Relaxed structures: P63/mmc Ta2AlC(0001) on Fddd Ag2SeO4(001)

4 cells of Ta2AlC(0001) on 1 of Ag2SeO4(001), with [2-1-10] along [100]; the film is strained by −2.2% and −2.9% in the plane and +2.2% along its normal. The learned potential PET-MAD placed the film on the substrate, for up to three pairs of terminations. DFT then relaxed up to 6 Å on each side of the interface, with the rest of the substrate held and the rest of the film rigid, and the same atoms of each slab alone.

The interface (14 Ag, 8 Al, 8 C, 28 O, 7 Se and 16 Ta atoms), relaxed in r2SCAN+rVV10:
81
Lattice="5.9573 0 0 -2.9787 5.1951 0 0 0 50.4" pbc="T T F"
O 0.94 1.032 7.574
O 2.039 4.182 7.571
Se 0 0.008 8.47
Ag 2.904 1.873 8.568
Ag 0.074 3.35 8.563
O 4.977 0.986 9.415
O -2 4.221 9.412
O 2.433 1.611 10.898
O 0.542 3.586 10.9
Ag 4.515 0.735 11.761
Se 1.488 2.599 11.837
Ag -1.539 4.465 11.758
O 0.554 1.604 12.78
O 2.425 3.591 12.78
O 3.914 0.993 14.098
O -0.936 4.202 14.098
Se 2.979 0 15.055
Ag 0 1.893 15.055
Ag 2.979 3.302 15.055
O 2.043 0.993 16.011
O 0.936 4.202 16.011
O -0.554 1.604 17.329
O 3.532 3.591 17.329
Ag 1.489 0.704 18.286
Se -1.489 2.598 18.286
Ag 1.489 4.491 18.286
O 3.532 1.604 19.242
O -0.554 3.591 19.242
O 0.936 0.993 20.56
O 2.043 4.202 20.56
Se 0 0 21.517
Ag 2.979 1.893 21.517
Ag 0 3.302 21.517
O 5.022 0.993 22.473
O -2.043 4.202 22.473
O 2.425 1.604 23.791
O 0.554 3.591 23.791
Ag 4.58 0.846 24.63
Se 1.572 2.678 24.746
Ag -1.313 4.498 24.921
O 2.562 3.754 25.499
O 0.685 1.791 25.829
Se 4.148 0.6 27.073
O -0.331 4.913 27.126
O 3.694 2.172 27.45
Ag 0.893 0.81 28.449
Ag -0.77 3.32 28.655
O 3.705 0.717 29.787
O 2.236 3.323 29.765
Ta 2.312 5.082 30.848
Ta 0.777 2.472 30.916
Ta 3.771 2.474 30.888
Ta -0.721 5.084 30.924
C 0.784 4.21 32.147
C -0.721 1.596 32.18
C 2.268 1.61 32.174
C -2.216 4.196 32.191
Ta 0.77 0.736 33.445
Ta 3.752 0.731 33.439
Ta -0.717 3.335 33.444
Ta 2.26 3.334 33.436
Al 0.773 2.458 35.719
Al 3.752 2.458 35.719
Al -0.716 5.056 35.719
Al 2.263 5.056 35.719
Ta 0.773 0.731 37.978
Ta 3.752 0.731 37.978
Ta -0.716 3.329 37.978
Ta 2.263 3.329 37.978
C -0.714 1.598 39.276
C 2.265 1.598 39.276
C -2.203 4.196 39.276
C 0.775 4.196 39.276
Ta 0.773 2.465 40.559
Ta 3.752 2.465 40.559
Ta -0.716 5.063 40.559
Ta 2.262 5.063 40.559
Al 0.773 0.73 42.805
Al 3.752 0.73 42.805
Al -0.716 3.328 42.805
Al 2.262 3.328 42.805

The slab of Fddd Ag2SeO4(001) alone (14 Ag, 28 O and 7 Se atoms), relaxed in r2SCAN+rVV10:
49
Lattice="5.9573 0 0 -2.9787 5.1951 0 0 0 34.56" pbc="T T F"
O 0.94 1.032 6.57
O 2.039 4.182 6.567
Se 0 0.008 7.465
Ag 2.904 1.873 7.563
Ag 0.074 3.35 7.559
O 4.977 0.986 8.411
O -2 4.221 8.407
O 2.433 1.611 9.894
O 0.542 3.586 9.895
Ag 4.515 0.735 10.757
Se 1.488 2.599 10.833
Ag -1.539 4.465 10.754
O 0.554 1.604 11.775
O 2.425 3.591 11.775
O 3.914 0.993 13.094
O -0.936 4.202 13.094
Se 2.979 0 14.05
Ag 0 1.893 14.05
Ag 2.979 3.302 14.05
O 2.043 0.993 15.006
O 0.936 4.202 15.006
O -0.554 1.604 16.325
O 3.532 3.591 16.325
Ag 1.489 0.704 17.281
Se -1.489 2.598 17.281
Ag 1.489 4.491 17.281
O 3.532 1.604 18.238
O -0.554 3.591 18.238
O 0.936 0.993 19.556
O 2.043 4.202 19.556
Se 0 0 20.512
Ag 2.979 1.893 20.512
Ag 0 3.302 20.512
O 5.022 0.993 21.468
O -2.043 4.202 21.468
O 2.425 1.604 22.787
O 0.554 3.591 22.787
Se 1.489 2.598 23.726
Ag 4.434 0.719 23.787
Ag -1.457 4.476 23.786
O 0.551 1.61 24.67
O 2.427 3.585 24.67
O 3.967 0.965 26.131
O -0.991 4.232 26.131
Ag 0.069 1.862 26.988
Ag 2.906 3.339 26.99
Se 2.977 0.002 27.075
O 2.055 1.037 27.972
O 0.92 4.163 27.973

The strained slab of P63/mmc Ta2AlC(0001) alone (8 Al, 8 C and 16 Ta atoms), relaxed in r2SCAN+rVV10:
32
Lattice="5.9573 0 0 -2.9787 5.1951 0 0 0 25.6" pbc="T T F"
Ta 0.755 2.471 6.891
Ta 3.734 2.471 6.891
Ta -0.734 5.068 6.891
Ta 2.244 5.068 6.891
C -0.731 1.6 8.139
C 2.248 1.6 8.139
C -2.22 4.198 8.139
C 0.758 4.198 8.139
Ta 0.758 0.731 9.424
Ta 3.737 0.731 9.424
Ta -0.731 3.328 9.424
Ta 2.248 3.328 9.424
Al 0.76 2.456 11.687
Al 3.739 2.456 11.687
Al -0.729 5.053 11.687
Al 2.25 5.053 11.687
Ta 0.76 0.728 13.946
Ta 3.739 0.728 13.946
Ta -0.729 3.326 13.946
Ta 2.25 3.326 13.946
C -0.727 1.596 15.243
C 2.252 1.596 15.243
C -2.216 4.193 15.243
C 0.762 4.193 15.243
Ta 0.76 2.463 16.527
Ta 3.739 2.463 16.527
Ta -0.729 5.06 16.527
Ta 2.249 5.06 16.527
Al 0.76 0.727 18.773
Al 3.739 0.727 18.773
Al -0.729 3.325 18.773
Al 2.249 3.325 18.773

The interface (14 Ag, 8 Al, 8 C, 28 O, 7 Se and 16 Ta atoms), relaxed in r2SCAN+rVV10:
81
Lattice="5.9573 0 0 -2.9787 5.1951 0 0 0 48" pbc="T T F"
O 0.94 1.032 6.726
O 2.039 4.182 6.723
Se 0 0.008 7.622
Ag 2.904 1.873 7.72
Ag 0.074 3.35 7.716
O 4.977 0.986 8.567
O -2 4.221 8.564
O 2.433 1.611 10.05
O 0.542 3.586 10.052
Ag 4.515 0.735 10.913
Ag -1.539 4.465 10.911
Se 1.488 2.599 10.989
O 0.554 1.604 11.932
O 2.425 3.591 11.932
O 3.914 0.993 13.251
O -0.936 4.202 13.251
Se 2.979 0 14.207
Ag 0 1.893 14.207
Ag 2.979 3.302 14.207
O 2.043 0.993 15.163
O 0.936 4.202 15.163
O -0.554 1.604 16.482
O 3.532 3.591 16.482
Ag 1.489 0.704 17.438
Se -1.489 2.598 17.438
Ag 1.489 4.491 17.438
O 3.532 1.604 18.394
O -0.554 3.591 18.394
O 0.936 0.993 19.713
O 2.043 4.202 19.713
Se 0 0 20.669
Ag 2.979 1.893 20.669
Ag 0 3.302 20.669
O 5.022 0.993 21.625
O -2.043 4.202 21.625
O 2.425 1.604 22.944
O 0.554 3.591 22.944
Ag 4.509 0.794 23.883
Se 1.532 2.638 23.887
Ag -1.412 4.535 23.916
O 2.493 3.661 24.759
O 0.586 1.69 24.877
O 3.47 1.333 25.987
O -1.003 4.235 26.195
Se 0.49 4.96 26.748
Ag -0.285 1.707 26.991
Ag 3.132 3.445 27.246
Al 3.259 0.12 29.23
Al 0.044 0.036 29.299
O 1.636 0.92 29.253
Al 1.825 2.741 29.301
O 0.154 3.492 29.29
Al -1.399 2.54 29.368
Ta 1.615 0.9 31.605
Ta 4.596 0.895 31.593
Ta 0.125 3.495 31.608
Ta 3.118 3.508 31.614
C 0.145 1.771 32.896
C 3.106 1.759 32.885
C -1.335 4.374 32.901
C 1.616 4.357 32.889
Ta 0.142 0.032 34.175
Ta 3.127 0.034 34.184
Ta -1.348 2.629 34.176
Ta 1.636 2.63 34.184
Al 1.633 0.906 36.442
Al 4.612 0.906 36.442
Al 0.144 3.503 36.442
Al 3.122 3.503 36.442
Ta 0.147 0.036 38.691
Ta 3.126 0.036 38.691
Ta -1.343 2.634 38.691
Ta 1.636 2.634 38.691
C 0.149 1.765 40.001
C 3.128 1.765 40.001
C -1.34 4.362 40.001
C 1.638 4.362 40.001
Ta 1.638 0.901 41.304
Ta 4.617 0.901 41.304
Ta 0.149 3.499 41.304
Ta 3.127 3.499 41.304

The strained slab of P63/mmc Ta2AlC(0001) alone (8 Al, 8 C and 16 Ta atoms), relaxed in r2SCAN+rVV10:
32
Lattice="5.9573 0 0 -2.9787 5.1951 0 0 0 25.6" pbc="T T F"
Al 0.134 0.059 6.824
Al 3.113 0.059 6.824
Al -1.355 2.656 6.824
Al 1.624 2.656 6.824
Ta 1.616 0.93 9.079
Ta 4.594 0.93 9.079
Ta 0.126 3.527 9.079
Ta 3.105 3.527 9.079
C 0.134 1.795 10.368
C 3.113 1.795 10.368
C -1.355 4.392 10.368
C 1.624 4.392 10.368
Ta 0.145 0.06 11.66
Ta 3.123 0.06 11.66
Ta -1.345 2.657 11.66
Ta 1.634 2.657 11.66
Al 1.626 0.932 13.918
Al 4.605 0.932 13.918
Al 0.137 3.53 13.918
Al 3.115 3.53 13.918
Ta 0.14 0.063 16.167
Ta 3.119 0.063 16.167
Ta -1.349 2.66 16.167
Ta 1.629 2.66 16.167
C 0.142 1.791 17.477
C 3.121 1.791 17.477
C -1.347 4.389 17.477
C 1.631 4.389 17.477
Ta 1.631 0.928 18.779
Ta 4.61 0.928 18.779
Ta 0.142 3.525 18.779
Ta 3.12 3.525 18.779
